Relaxed point defects in MgSiAl2P4 (I-42m)

Each is one defect in a periodic cell, named by the atoms that it adds and removes. Nearby atoms may have rearranged, and its site needn't be the most stable one. Unless it was free, the lattice is the bulk crystal's, which may come from another functional.

One P vacancy (Al12Mg6P23Si6, charge +3), relaxed in r2SCAN:
47
Lattice="2.7894 -8.3682 -5.322 2.7894 8.3682 -5.322 8.3682 -2.7894 5.322" pbc="T T T"
Al 5.594 -2.783 -8.059
Al 8.665 -0.389 -7.611
Al 5.219 3.091 -7.649
P 4.264 -4.287 -6.738
P 4.309 1.224 -6.705
P 6.823 -1.331 -6.63
Si 5.862 -5.308 -5.703
Si 5.598 0.021 -5.296
Si 11.166 0 -5.274
Mg 8.373 2.794 -5.274
Si 5.59 5.598 -5.289
Mg 8.341 -2.861 -5.23
P 12.399 -4.318 -3.963
P 4.282 -1.261 -4.018
P 9.866 -1.277 -3.979
P 6.884 1.275 -3.98
P 4.313 4.291 -4.006
P 6.729 -4.427 -3.928
Al 8.404 -5.644 -2.695
Al 11.107 -2.808 -2.681
Al 5.531 -2.74 -2.692
Al 2.756 0.003 -2.732
Al 5.644 2.819 -2.705
Al 8.379 0.003 -2.648
P 9.612 -4.095 -1.379
P 7.078 -1.528 -1.384
P 4.105 1.475 -1.417
P 9.667 1.523 -1.352
P 9.676 -9.597 -1.314
P 7.104 -7.068 -1.293
P 4.099 -4.042 -1.301
P 1.553 -1.473 -1.315
P 7.083 4.087 -1.32
Mg 10.99 5.421 -0.135
Mg 11.171 -5.535 -0.044
Si 8.341 -2.81 -0.043
Mg 5.624 0.004 -0.034
Mg 11.137 -0.011 -0.008
Si 8.368 2.772 -0.024
P 9.647 -7.01 1.318
P 7.086 -4.052 1.345
P 4.135 -1.502 1.326
P 9.634 -1.533 1.28
P 7.099 1.488 1.305
Al 8.367 -0.041 2.58
Al 8.358 -5.522 2.677
Al 5.617 -2.795 2.693

One P vacancy (Al12Mg6P23Si6, charge -3), loosely relaxed in r2SCAN:
47
Lattice="2.7894 -8.3682 -5.322 2.7894 8.3682 -5.322 8.3682 -2.7894 5.322" pbc="T T T"
Al 5.569 -2.734 -8.007
P 4.325 -4.276 -6.745
P 6.883 -1.318 -6.625
P 4.274 1.276 -6.63
Si 5.288 -5.879 -5.33
Mg 8.252 -2.908 -5.258
Si 5.566 -0.042 -5.349
Si 11.132 0.009 -5.318
Mg 2.809 2.8 -5.296
Mg 3.369 -7.793 -4.873
P 12.552 -4.154 -4.064
P 6.681 -4.503 -4.01
P 4.28 -1.329 -4.008
P 9.845 -1.321 -3.983
P 6.881 1.264 -4.016
P 4.329 4.338 -3.992
Al 5.422 -8.33 -2.912
Al 2.84 -5.725 -2.918
Al 8.285 -5.623 -2.679
Al 5.544 -2.887 -2.701
Al 11.18 -2.808 -2.66
Al 2.825 -0.002 -2.659
Al 8.374 0.001 -2.665
Al 5.617 2.797 -2.696
P 7.026 -7.171 -1.417
P 4.005 -4.138 -1.415
P 9.623 -4.11 -1.363
P 7.066 -1.543 -1.377
P 4.112 1.545 -1.425
P 9.649 1.54 -1.312
P 7.109 4.093 -1.328
P 9.776 -9.644 -1.207
P 1.512 -1.38 -1.219
Mg 5.587 -5.59 -0.078
Mg 11.137 -5.68 -0.021
Si 2.843 -2.776 -0.012
Si 8.364 -2.801 -0.012
Mg 5.541 0.015 -0.043
Si 8.409 2.857 0.038
P 7.081 -4.067 1.343
P 9.63 -1.511 1.338
P 7.081 1.538 1.318
P 9.548 -7.06 1.403
P 4.14 -1.549 1.373
Al 8.383 -5.502 2.729
Al 5.654 -2.748 2.732
Al 8.356 0.042 2.67

One P vacancy (Al12Mg6P23Si6, charge +1), relaxed in r2SCAN:
47
Lattice="2.7894 -8.3682 -5.322 2.7894 8.3682 -5.322 8.3682 -2.7894 5.322" pbc="T T T"
Al 5.56 -2.834 -7.996
Al 8.556 -0.233 -7.826
Al 5.333 2.991 -7.811
P 4.288 -4.351 -6.679
P 6.835 -1.284 -6.683
P 4.293 1.249 -6.699
Si 5.393 -5.777 -5.284
Mg 8.315 -2.866 -5.301
Si 5.589 0.012 -5.312
Si 11.149 -0.014 -5.323
Mg 8.358 2.779 -5.307
Si 5.574 5.587 -5.311
Mg 3.009 -8.156 -5.189
P 6.738 -4.415 -4.017
P 12.519 -4.247 -4.011
P 4.291 -1.294 -4.029
P 9.857 -1.292 -4.006
P 6.853 1.284 -3.967
P 4.313 4.295 -3.982
Al 8.355 -5.574 -2.727
Al 5.583 -2.805 -2.72
Al 11.139 -2.818 -2.714
Al 2.809 -0.006 -2.686
Al 8.377 0.002 -2.669
Al 5.569 2.792 -2.635
P 7.097 -7.071 -1.355
P 9.629 -4.079 -1.391
P 7.087 -1.527 -1.389
P 4.041 1.499 -1.351
P 9.665 1.521 -1.354
P 9.705 -9.634 -1.292
P 4.082 -4.057 -1.344
P 1.523 -1.453 -1.291
P 7.103 4.08 -1.34
Mg 11.174 -5.577 -0.092
Mg 5.618 0.037 -0.072
Si 8.368 -2.791 -0.04
Mg 11.143 0.004 0.01
Si 8.41 2.82 -0.013
P 9.622 -7.019 1.297
P 7.089 -4.064 1.313
P 4.153 -1.522 1.297
P 9.643 -1.529 1.318
P 7.111 1.536 1.307
Al 8.366 0.007 2.625
Al 8.358 -5.511 2.694
Al 5.641 -2.799 2.7

One P vacancy (Al12Mg6P23Si6, charge -1), loosely relaxed in r2SCAN:
47
Lattice="2.7894 -8.3682 -5.322 2.7894 8.3682 -5.322 8.3682 -2.7894 5.322" pbc="T T T"
Al 5.575 -2.722 -8.05
Al 8.142 0.122 -7.883
Al 5.704 2.531 -7.874
P 4.286 -4.247 -6.833
P 6.836 -1.346 -6.57
P 4.239 1.212 -6.561
Si 5.326 -5.802 -5.537
Si 5.537 -0.076 -5.263
Si 11.179 -0.028 -5.287
Mg 2.789 2.821 -5.278
Mg 8.396 2.778 -5.294
Mg 8.286 -2.92 -5.24
Mg 3.281 -7.857 -5.108
P 6.66 -4.516 -4.056
P 12.562 -4.133 -4.084
P 4.249 -1.377 -3.983
P 9.861 -1.324 -3.972
P 6.869 1.24 -3.986
P 4.334 4.352 -4.003
Al 8.287 -5.619 -2.725
Al 5.556 -2.905 -2.705
Al 11.165 -2.833 -2.667
Al 2.803 -0.008 -2.703
Al 8.376 -0.018 -2.653
Al 5.626 2.821 -2.714
P 4.106 1.535 -1.491
P 9.606 -4.128 -1.387
P 7.052 -1.559 -1.386
P 7.106 4.118 -1.36
P 9.75 -9.62 -1.279
P 7.086 -7.111 -1.323
P 4.072 -4.104 -1.308
P 1.517 -1.402 -1.259
P 9.668 1.528 -1.344
Mg 11.133 -5.67 -0.062
Mg 5.55 0.039 -0.084
Si 8.352 -2.816 -0.036
Si 2.822 -2.73 0.004
Si 8.434 2.882 -0.024
P 9.618 -1.522 1.303
P 7.087 1.572 1.253
P 9.743 -7.195 1.419
P 7.1 -4.065 1.371
P 4.02 -1.371 1.382
Al 8.334 0.049 2.584
Al 8.44 -5.561 2.712
Al 5.605 -2.7 2.699

One P vacancy (Al12Mg6P23Si6, charge +2, atomic moments summing to 0.3 μB), relaxed in r2SCAN:
47
Lattice="2.7894 -8.3682 -5.322 2.7894 8.3682 -5.322 8.3682 -2.7894 5.322" pbc="T T T"
Al 5.575 -2.81 -8.033
Al 8.644 -0.348 -7.682
Al 5.248 3.062 -7.699
P 4.278 -4.297 -6.724
P 6.828 -1.31 -6.661
P 4.299 1.231 -6.695
Si 5.599 -5.562 -5.473
Mg 8.335 -2.862 -5.271
Si 5.598 0.013 -5.3
Si 11.158 -0.007 -5.292
Mg 8.369 2.788 -5.296
Si 5.583 5.593 -5.298
P 6.76 -4.394 -3.972
P 12.447 -4.289 -3.989
P 4.289 -1.281 -4.023
P 9.863 -1.285 -3.99
P 6.878 1.28 -3.98
P 4.314 4.295 -3.996
Al 8.378 -5.603 -2.712
Al 5.564 -2.774 -2.706
Al 11.12 -2.816 -2.695
Al 2.794 0.007 -2.708
Al 8.378 0.001 -2.658
Al 5.611 2.805 -2.679
P 9.621 -4.087 -1.38
P 7.082 -1.525 -1.382
P 4.087 1.498 -1.401
P 9.665 1.52 -1.35
P 9.687 -9.604 -1.313
P 7.109 -7.069 -1.32
P 4.092 -4.045 -1.319
P 1.547 -1.466 -1.313
P 7.093 4.084 -1.338
Mg 11.174 -5.558 -0.068
Mg 5.615 0.029 -0.06
Si 8.356 -2.798 -0.039
Mg 11.137 -0.005 0.009
Si 8.38 2.793 -0.023
Mg 11.129 5.557 -0.038
P 9.633 -7.011 1.31
P 7.09 -4.059 1.328
P 4.152 -1.514 1.308
P 9.636 -1.53 1.308
P 7.098 1.513 1.303
Al 8.37 -0.001 2.604
Al 8.354 -5.515 2.689
Al 5.635 -2.8 2.695

One P vacancy (Al12Mg6P23Si6, charge -2, atomic moments summing to 0.3 μB), loosely relaxed in r2SCAN:
47
Lattice="2.7894 -8.3682 -5.322 2.7894 8.3682 -5.322 8.3682 -2.7894 5.322" pbc="T T T"
Al 8.177 0.03 -8.078
Al 5.604 2.587 -8.063
Al 5.575 -2.72 -8.031
P 4.302 -4.253 -6.799
P 6.861 -1.337 -6.588
P 4.239 1.247 -6.58
Si 5.338 -5.814 -5.473
Si 5.552 -0.054 -5.307
Si 11.152 -0.004 -5.309
Mg 2.791 2.815 -5.272
Mg 8.283 -2.906 -5.243
Mg 3.376 -7.781 -4.933
P 12.555 -4.144 -4.074
P 6.683 -4.5 -4.041
P 4.264 -1.351 -3.998
P 9.858 -1.314 -3.973
P 6.878 1.255 -4.005
P 4.336 4.347 -3.995
Al 8.28 -5.629 -2.703
Al 5.546 -2.899 -2.708
Al 11.172 -2.822 -2.663
Al 2.81 -0.009 -2.678
Al 8.372 -0.008 -2.657
Al 5.631 2.812 -2.707
P 4.121 1.536 -1.466
P 7.042 -7.158 -1.387
P 4.025 -4.134 -1.379
P 9.606 -4.118 -1.382
P 7.06 -1.559 -1.384
P 9.657 1.533 -1.324
P 7.11 4.104 -1.338
P 9.776 -9.639 -1.221
P 1.511 -1.379 -1.223
Mg 5.552 0.019 -0.064
Mg 11.131 -5.664 -0.048
Mg 5.593 -5.594 -0.042
Si 2.838 -2.758 -0.012
Si 8.356 -2.812 -0.022
Si 8.422 2.866 0.014
P 9.618 -1.519 1.326
P 7.081 1.549 1.288
P 9.624 -7.098 1.403
P 7.084 -4.074 1.354
P 4.108 -1.488 1.374
Al 8.336 0.039 2.634
Al 8.405 -5.519 2.727
Al 5.645 -2.732 2.725

One Mg vacancy (Al12Mg5P24Si6, charge -2), relaxed in r2SCAN:
47
Lattice="2.7894 -8.3682 -5.322 2.7894 8.3682 -5.322 8.3682 -2.7894 5.322" pbc="T T T"
Al 5.535 -2.753 -8.045
P 4.318 -4.3 -6.673
P 6.857 -1.277 -6.687
P 4.304 1.281 -6.68
Si 5.546 -5.608 -5.286
Mg 8.38 -2.776 -5.347
Si 5.577 -0.007 -5.337
Mg 2.792 2.783 -5.32
P 4.217 -6.947 -4.11
P 12.516 -4.22 -4.09
P 6.875 -4.288 -3.996
P 4.292 -1.274 -3.972
P 9.89 -1.272 -3.993
P 6.855 1.278 -3.976
P 4.307 4.304 -3.989
Al 5.536 -8.327 -2.736
Al 2.831 -5.627 -2.742
Al 8.365 -5.588 -2.663
Al 5.577 -2.804 -2.664
Al 11.207 -2.826 -2.725
Al 8.384 -0.001 -2.661
Al 2.742 -0.042 -2.601
Al 5.574 2.797 -2.649
P 7.069 -7.092 -1.353
P 4.066 -4.094 -1.356
P 9.658 -4.06 -1.354
P 7.091 -1.511 -1.336
P 4.063 1.51 -1.333
P 9.646 1.518 -1.329
P 7.108 4.062 -1.338
P 9.725 -9.729 -1.224
P 1.441 -1.437 -1.231
Si 8.399 -8.388 -0.051
Mg 5.587 -5.573 0
Mg 11.157 -5.594 -0.003
Si 2.77 -2.768 -0.049
Si 8.376 -2.797 0.012
Mg 5.564 -0.007 0.023
Si 8.395 2.812 0.054
P 9.633 -7.086 1.349
P 7.094 -4.071 1.361
P 4.065 -1.533 1.354
P 9.647 -1.508 1.36
P 7.093 1.488 1.355
Al 8.419 -5.542 2.721
Al 5.624 -2.742 2.717
Al 8.327 -0.044 2.735

One Mg vacancy (Al12Mg5P24Si6, charge -1, atomic moments summing to 0.5 μB), relaxed in r2SCAN:
47
Lattice="2.7894 -8.3682 -5.322 2.7894 8.3682 -5.322 8.3682 -2.7894 5.322" pbc="T T T"
Al 5.564 -2.744 -8.068
P 4.326 -4.269 -6.684
P 6.851 -1.276 -6.692
P 4.295 1.279 -6.689
Mg 8.37 -2.782 -5.356
Si 5.573 -5.578 -5.321
Mg 2.789 -2.793 -5.324
Si 5.567 -0.005 -5.341
Mg 2.791 2.778 -5.322
P 4.234 -6.9 -4.121
P 12.491 -4.231 -4.111
P 6.87 -4.29 -3.985
P 4.288 -1.271 -3.967
P 9.87 -1.275 -3.993
P 6.854 1.275 -3.99
P 4.313 4.293 -3.993
Al 5.534 -8.359 -2.744
Al 2.796 -5.612 -2.734
Al 8.374 -5.585 -2.665
Al 5.574 -2.795 -2.661
Al 11.191 -2.811 -2.729
Al 8.368 -0.004 -2.663
Al 5.575 2.783 -2.661
Al 2.749 -0.035 -2.592
Al 11.198 2.834 -2.578
Al 8.415 5.584 -2.593
P 7.074 -7.103 -1.377
P 4.067 -4.099 -1.364
P 9.66 -4.06 -1.356
P 7.089 -1.513 -1.331
P 4.073 1.507 -1.333
P 9.644 1.504 -1.335
P 7.096 4.044 -1.335
P 9.709 -9.694 -1.208
P 1.453 -1.436 -1.193
Si 8.371 -8.365 -0.01
Mg 5.591 -5.58 -0.002
Si 2.787 -2.788 -0.03
Si 8.379 -2.794 0.014
Mg 5.569 -0.011 0.024
Si 8.385 2.783 0.031
P 9.625 -7.064 1.356
P 7.102 -4.077 1.363
P 4.081 -1.544 1.363
P 9.656 -1.514 1.367
P 7.101 1.476 1.371
Al 8.373 -0.037 2.736

One Al vacancy (Al11Mg6P24Si6, charge -3), relaxed in r2SCAN:
47
Lattice="2.7894 -8.3682 -5.322 2.7894 8.3682 -5.322 8.3682 -2.7894 5.322" pbc="T T T"
Al 5.587 -2.811 -7.996
P 4.382 1.281 -6.751
P 6.856 -1.291 -6.677
P 4.327 -4.317 -6.637
Si 5.488 -0.017 -5.376
Mg 2.886 2.748 -5.438
Si 5.59 -5.665 -5.282
Mg 8.363 -2.784 -5.323
Mg 2.83 -8.275 -5.237
Mg 2.75 -2.892 -5.204
P 6.864 -4.288 -3.975
P 12.429 -4.296 -3.976
P 9.887 -1.3 -3.979
P 6.854 1.25 -4.032
P 4.323 4.316 -4.027
P 4.278 -6.76 -3.925
P 4.316 -1.327 -3.95
Al 5.52 -8.304 -2.731
Al 2.796 -0.023 -2.666
Al 8.376 0.003 -2.693
Al 5.604 2.787 -2.724
Al 8.332 -5.586 -2.638
Al 5.534 -2.84 -2.568
Al 11.193 -2.776 -2.573
P 3.971 -4.093 -1.415
P 4.114 1.515 -1.387
P 9.651 1.518 -1.353
P 7.099 4.07 -1.353
P 9.625 -9.61 -1.298
P 7.038 -7.093 -1.348
P 9.654 -4.111 -1.312
P 1.475 -1.477 -1.325
P 7.117 -1.503 -1.346
Mg 5.492 -5.518 -0.092
Si 2.867 -2.777 -0.061
Si 8.378 -2.794 0.005
Mg 5.573 -0.014 -0.004
Si 8.376 2.779 0.001
Si 8.361 -8.263 0.062
P 7.06 -4.053 1.333
P 9.672 -1.483 1.327
P 9.646 -7.157 1.45
P 4.057 -1.481 1.373
P 7.083 1.506 1.355
Al 8.391 -5.593 2.595
Al 5.587 -2.747 2.663
Al 8.379 -0.005 2.691

One Al vacancy (Al11Mg6P24Si6, charge -2, atomic moments summing to 0.5 μB), relaxed in r2SCAN:
47
Lattice="2.7894 -8.3682 -5.322 2.7894 8.3682 -5.322 8.3682 -2.7894 5.322" pbc="T T T"
Al 5.591 -2.804 -7.994
P 6.854 -1.268 -6.688
P 4.294 1.292 -6.728
P 4.351 -4.335 -6.648
Si 5.519 0.022 -5.391
Mg 2.846 2.77 -5.376
Si 5.608 -5.67 -5.285
Mg 8.349 -2.78 -5.334
Si 11.143 0.03 -5.273
Mg 2.843 -8.278 -5.21
Mg 2.837 -2.881 -5.233
P 6.875 -4.295 -3.975
P 12.432 -4.298 -3.974
P 4.33 -1.291 -3.974
P 9.875 -1.317 -3.967
P 6.864 1.274 -4.037
P 4.326 4.327 -4.021
P 4.308 -6.76 -3.905
Al 5.549 -8.322 -2.733
Al 2.802 -0.01 -2.673
Al 8.368 0.003 -2.693
Al 5.601 2.794 -2.719
Al 11.144 2.804 -2.655
Al 8.341 -5.598 -2.64
Al 5.549 -2.829 -2.596
Al 11.167 -2.814 -2.583
P 3.938 -4.068 -1.46
P 7.117 -1.514 -1.351
P 4.121 1.511 -1.388
P 9.644 -9.64 -1.298
P 7.055 -7.096 -1.329
P 9.65 -4.143 -1.287
P 1.484 -1.459 -1.322
P 9.635 1.507 -1.335
P 7.091 4.07 -1.345
Mg 5.474 -5.522 -0.132
Si 2.856 -2.763 -0.054
Si 8.375 -2.806 0.007
Mg 5.584 -0.012 -0.01
Si 8.367 2.785 0.008
P 7.047 -4.078 1.312
P 9.651 -1.497 1.339
P 9.62 -7.092 1.404
P 4.082 -1.49 1.365
P 7.086 1.501 1.357
Al 5.587 -2.771 2.667
Al 8.378 -0.005 2.694

One Si vacancy (Al12Mg6P24Si5, charge -4), relaxed in r2SCAN:
47
Lattice="2.7894 -8.3682 -5.322 2.7894 8.3682 -5.322 8.3682 -2.7894 5.322" pbc="T T T"
Mg 5.559 0.014 -10.564
Al 5.722 -2.741 -7.996
Al 8.324 -0.117 -7.997
Al 5.444 2.743 -7.975
P 4.334 -4.252 -6.685
P 6.81 -1.215 -6.711
P 4.336 1.221 -6.7
Mg 8.255 -2.688 -5.426
Mg 2.889 2.67 -5.392
Si 5.578 -5.566 -5.326
Mg 2.893 -2.668 -5.271
Si 5.588 5.508 -5.325
Mg 8.277 2.664 -5.216
P 4.31 -6.831 -3.968
P 6.833 -4.251 -3.974
P 9.8 -1.242 -4.039
P 6.796 1.192 -3.953
P 4.335 4.214 -3.996
P 12.417 -4.296 -3.936
P 4.352 -1.221 -3.949
Al 8.352 -5.545 -2.673
Al 5.449 -2.75 -2.657
Al 11.178 -2.635 -2.672
Al 2.837 -0.131 -2.652
Al 8.333 0.112 -2.681
Al 5.706 2.73 -2.68
Al 8.369 5.566 -2.67
Al 11.159 2.769 -2.639
P 7.062 -7.087 -1.392
P 9.676 -4.041 -1.373
P 7.125 -1.535 -1.363
P 4.051 1.532 -1.357
P 9.646 -9.63 -1.341
P 4.057 -4.163 -1.322
P 1.464 -1.524 -1.26
P 9.696 1.487 -1.259
P 7.087 4.117 -1.277
Mg 5.602 0.006 -0.096
Si 8.328 -8.335 -0.011
Si 8.387 -2.793 -0.001
Si 8.399 2.817 0.007
P 9.652 -7.015 1.258
P 7.091 -4.097 1.332
P 4.128 -1.522 1.265
P 7.089 1.512 1.327
P 9.675 -1.538 1.377
Al 8.403 0.014 2.665

One Si vacancy (Al12Mg6P24Si5, charge -3, atomic moments summing to 0.5 μB), relaxed in r2SCAN:
47
Lattice="2.7894 -8.3682 -5.322 2.7894 8.3682 -5.322 8.3682 -2.7894 5.322" pbc="T T T"
Mg 5.562 0.019 -10.59
Al 5.634 -2.748 -8.042
Al 8.331 -0.028 -8.036
Al 5.53 2.754 -8.009
P 6.71 -1.115 -6.791
P 4.441 1.119 -6.78
P 4.313 -4.242 -6.692
Si 5.603 -5.535 -5.359
Mg 8.196 -2.613 -5.386
Mg 2.961 2.602 -5.35
Si 5.578 5.516 -5.309
Mg 2.879 -2.694 -5.23
Mg 8.298 2.688 -5.191
P 4.328 -6.807 -4.027
P 12.399 -4.307 -3.996
P 6.837 -4.237 -3.976
P 9.816 -1.236 -4.011
P 4.333 4.224 -3.965
P 4.351 -1.23 -3.946
P 6.817 1.207 -3.949
Al 8.358 -5.545 -2.677
Al 11.165 -2.725 -2.705
Al 8.326 0.106 -2.658
Al 5.714 2.729 -2.667
Al 8.37 5.563 -2.658
Al 5.449 -2.752 -2.65
Al 2.84 -0.135 -2.648
Al 11.152 2.766 -2.612
P 7.063 -7.071 -1.375
P 4.059 1.534 -1.365
P 9.647 -9.63 -1.344
P 4.063 -4.155 -1.297
P 9.675 -4.063 -1.349
P 1.472 -1.527 -1.257
P 7.115 -1.543 -1.35
P 7.059 4.139 -1.267
P 9.714 1.45 -1.243
Mg 5.587 -0.002 -0.079
Si 8.339 -8.34 -0.012
Si 8.387 -2.791 0.009
Si 8.373 2.791 -0.017
P 9.639 -7.044 1.305
P 4.104 -1.521 1.303
P 7.078 1.507 1.322
P 7.102 -4.093 1.352
P 9.687 -1.543 1.379
Al 8.397 0.014 2.651

One interstitial P atom (Al12Mg6P25Si6, charge +1), loosely relaxed in r2SCAN:
49
Lattice="2.7894 -8.3682 -5.322 2.7894 8.3682 -5.322 8.3682 -2.7894 5.322" pbc="T T T"
P 7.06 -0.249 -8.803
Al 5.524 -2.733 -8.032
Al 5.462 2.904 -7.913
P 4.277 -4.256 -6.703
P 6.785 -1.118 -6.722
P 4.236 1.345 -6.638
Si 5.569 -5.508 -5.356
Mg 8.396 -2.718 -5.35
Si 5.525 0.118 -5.275
Mg 8.325 2.833 -5.293
P 3.924 -6.595 -4.2
P 12.362 -4.252 -4.011
P 6.855 -4.238 -4.021
P 4.296 -1.245 -3.99
P 9.876 -1.199 -3.994
P 4.302 4.37 -3.957
P 6.835 1.343 -3.939
Al 8.394 -5.506 -2.702
Al 5.576 -2.754 -2.673
Al 11.13 -2.731 -2.677
Al 2.78 0.028 -2.669
Al 8.373 0.05 -2.652
Al 8.484 5.438 -2.66
Al 5.542 2.835 -2.629
Al 6.299 -8.706 -2.515
P 9.546 -9.569 -1.431
P 4.075 -4.049 -1.352
P 9.66 -4.024 -1.362
P 7.115 -1.5 -1.379
P 7.139 -6.972 -1.282
P 1.548 -1.473 -1.326
P 4.042 1.525 -1.316
P 9.639 1.558 -1.323
P 7.075 4.093 -1.334
Mg 5.64 0.035 -0.071
Si 8.4 -8.296 0.031
Mg 11.163 -5.526 -0.029
Si 2.818 -2.774 0.001
Si 8.38 -2.769 -0.013
Si 8.323 2.803 0.009
Mg 11.121 0.067 0.052
P 4.39 -1.718 1.221
P 9.659 -7 1.344
P 7.175 -4.122 1.325
P 9.634 -1.49 1.349
P 7.064 1.523 1.334
Al 8.349 0.021 2.64
Al 8.402 -5.565 2.692
Mg 8.189 -2.803 5.139

One interstitial P atom (Al12Mg6P25Si6, charge +3), loosely relaxed in r2SCAN:
49
Lattice="2.7894 -8.3682 -5.322 2.7894 8.3682 -5.322 8.3682 -2.7894 5.322" pbc="T T T"
Al 5.494 -2.784 -7.88
Al 8.344 -0.032 -7.927
P 4.453 1.155 -6.674
P 6.887 -1.33 -6.595
P 4.263 -4.285 -6.53
Si 5.591 -5.561 -5.253
Mg 13.91 -2.757 -5.282
Si 11.128 0.009 -5.284
Mg 2.801 -2.755 -5.18
Mg 8.353 -2.803 -5.208
Si 5.659 -0.045 -5.242
P 4.343 -6.906 -3.983
P 12.425 -4.308 -3.973
P 6.906 1.337 -3.956
P 4.141 4.273 -4.034
P 6.847 -4.295 -3.89
P 4.326 -1.239 -3.908
P 9.91 -1.272 -3.83
Al 5.531 2.752 -2.655
Al 2.932 -5.651 -2.642
Al 8.313 -5.582 -2.567
Al 11.217 -2.909 -2.575
Al 5.559 -2.789 -2.616
Al 8.243 -0.031 -2.609
Al 2.876 0.102 -2.647
Al 8.338 5.621 -2.623
Mg 11.206 -0.021 -1.949
P 1.509 -1.396 -1.353
P 9.616 -9.63 -1.296
P 7.042 -7.102 -1.272
P 4.053 -4.064 -1.312
P 9.657 -4.098 -1.263
P 7.028 -1.493 -1.268
P 4.086 1.552 -1.272
P 7.02 4.119 -1.35
P 9.544 1.619 -1.178
Si 2.726 -2.777 -0.078
Mg 5.618 -5.501 0.029
Si 8.398 -2.733 -0.038
Mg 5.487 -0.025 0.093
Si 8.176 2.898 0.129
P 10.41 0.749 0.752
P 9.683 -1.346 1.322
P 7.128 -3.951 1.386
P 3.954 -1.598 1.383
P 6.997 1.517 1.413
P 9.626 -7.12 1.461
Al 8.419 -5.43 2.664
Al 8.324 0.091 2.761

One interstitial P atom (Al12Mg6P25Si6, charge -1), loosely relaxed in r2SCAN:
49
Lattice="2.7894 -8.3682 -5.322 2.7894 8.3682 -5.322 8.3682 -2.7894 5.322" pbc="T T T"
Al 5.697 -2.514 -8.185
Al 5.494 2.688 -7.886
Al 8.505 -0.164 -7.829
P 4.492 -4.064 -6.993
P 6.907 -1.345 -6.525
P 4.17 1.281 -6.462
Si 5.782 -5.319 -5.638
Mg 2.906 -3 -5.297
Si 5.574 -0.023 -5.28
Si 11.149 -0.017 -5.256
Mg 8.422 -2.828 -5.212
Mg 2.709 2.833 -5.155
P 3.869 -5.999 -4.986
P 12.397 -4.171 -4.086
P 6.927 -4.354 -3.954
P 4.315 -1.342 -3.962
P 6.897 1.261 -3.984
P 4.353 4.364 -4.023
P 9.881 -1.283 -3.895
P 3.919 -7.473 -3.415
Al 5.613 -2.845 -2.678
Al 2.815 -0.021 -2.673
Al 5.629 2.81 -2.727
Al 8.332 5.556 -2.683
Al 8.416 -5.636 -2.629
Al 11.157 -2.799 -2.576
Al 8.369 -0.007 -2.61
Al 11.122 2.779 -2.631
P 9.529 -9.63 -1.39
P 4.081 -4.112 -1.384
P 1.528 -1.507 -1.354
P 4.17 1.512 -1.424
P 7.12 -7.103 -1.286
P 9.692 -4.153 -1.262
P 7.101 -1.559 -1.321
P 9.63 1.515 -1.277
P 7.068 4.062 -1.333
Si 2.833 -2.798 -0.067
Mg 5.571 -5.601 -0.028
Si 8.379 -2.842 0.032
Mg 5.627 0.014 0.008
Si 8.337 2.794 0.039
P 4.113 -1.531 1.289
P 9.61 -7.107 1.42
P 7.062 -4.101 1.359
P 9.616 -1.552 1.415
P 7.128 1.467 1.392
Al 8.443 -0.018 2.812
Mg 8.334 -2.745 5.167

One interstitial P atom (Al12Mg6P25Si6, charge -3), loosely relaxed in r2SCAN:
49
Lattice="2.7894 -8.3682 -5.322 2.7894 8.3682 -5.322 8.3682 -2.7894 5.322" pbc="T T T"
Al 5.587 -2.832 -8.013
Al 8.373 -0.047 -7.982
Al 5.56 2.731 -8.007
P 4.327 -4.395 -6.767
P 6.867 -1.32 -6.656
P 4.246 1.261 -6.655
Si 5.559 -5.661 -5.377
Mg 8.389 -2.828 -5.254
Si 5.573 -0.019 -5.32
Si 11.155 -0.016 -5.335
Si 5.607 5.516 -5.302
Mg 8.352 2.786 -5.119
P 4.27 -1.378 -4.077
P 4.275 -6.942 -4.014
P 12.432 -4.376 -4.012
P 6.742 -4.313 -4.023
P 4.284 4.235 -4.004
P 9.892 -1.261 -3.928
P 6.827 1.224 -3.913
P 9.639 -6.511 -3.563
Al 5.471 -2.889 -2.712
Al 11.146 -2.85 -2.695
Al 2.949 -0.097 -2.622
Al 5.559 2.756 -2.628
Al 8.382 5.502 -2.622
Al 8.437 0.067 -2.455
Al 8.084 -5.398 -2.423
P 9.87 1.853 -1.731
P 6.957 -1.588 -1.485
P 9.64 -9.641 -1.393
P 4.059 -4.177 -1.311
P 9.555 -3.949 -1.305
P 1.63 -1.531 -1.336
P 4.17 1.424 -1.255
P 7.085 3.996 -1.298
P 6.95 -7.099 -1.213
Mg 11.15 -5.599 -0.28
Mg 10.975 0.093 -0.123
Mg 11.127 5.502 -0.096
Si 8.379 -2.582 -0.002
Si 8.348 2.57 0.019
P 8.423 0.346 0.064
Mg 5.822 0.073 0.179
P 9.786 -7.097 1.186
P 7.164 -3.959 1.279
P 4.127 -1.545 1.348
P 9.801 -1.619 1.505
Al 8.624 -5.422 2.401
Al 8.295 0.048 2.458
